Computed properties of KGaSnSeS3 (P1)

KGaSnSeS3 was derived from NaGaGeS4 (I-4; itself a constructed crystal) by replacing 25% of the S by Se in an ordered pattern, then replacing Na by K, then replacing Ge by Sn.

How was it computed?
Structure relaxed by HSE06 in our DFT code. Relaxed separately: r2SCAN (our DFT code) and the machine-learned potential SevenNet-l3i5.

Computing times, on virtual CPUs of a shared AMD EPYC server
Method | k-points | One run
HSE06 (our DFT code) | 3×3×3 | 82 s on 1 CPU
r2SCAN (our DFT code) | 5×5×6 | 2.5 min on 1 CPU
mBJ (VASP) | 5×5×6 | not given
HLE17 (VASP) | 5×5×6 | not given
HSEsol (our DFT code) | 3×3×3 | 92 s on 1 CPU
SevenNet-l3i5 | n/a | under 1 s on 1 CPU
One run is the wall time to compute the 7-atom cell from scratch, at fixed geometry with those k-points, plus any analysis of its bands, orbitals and charges, which differs between methods. Semilocal runs correct the energies, forces and stresses of HSE06 (our DFT code) and HSEsol (our DFT code) for a coarse k-mesh, and a single run's time leaves them out.

The formation energy's elemental references include the S8 molecule. The HSE06 k-mesh is coarse, which can put its gap about 0.05 eV off.

What does the calculation predict?
Band gap (eV): HSE06 gives 3.09, r2SCAN gives 2.39
Formation energy (eV/atom): HSE06 gives −0.807, r2SCAN gives −0.866, SevenNet-l3i5 gives −0.728
Volume per atom (Å³): HSE06 gives 29.63, r2SCAN gives 28.87, SevenNet-l3i5 gives 30.46
Bulk modulus (GPa): SevenNet-l3i5 gives 15

In HSE06 the gap is direct. Local-orbital LDA in the program CP2K disagrees on the volume per atom, giving 26.46 Å³.

What is known of its stability?
At 0 K, HSE06 finds no imaginary vibration at the zone centre.

Where are the atoms?
{"space_group": "P1 (No. 1)", "abc_angstrom": [6.483, 6.539, 6.604], "angles": [116.44, 94.68, 117.46], "sites": [["K", "1a", 0.0029, 0.9891, 0.0029], ["Se", "1a", 0.1673, 0.5945, 0.1361], ["S", "1a", 0.4152, 0.9467, 0.8092], ["S", "1a", 0.5424, 0.406, 0.5899], ["S", "1a", 0.8671, 0.0571, 0.4617], ["Ga", "1a", 0.5047, 0.0083, 0.5054], ["Sn", "1a", 0.2504, 0.4983, 0.7448]]}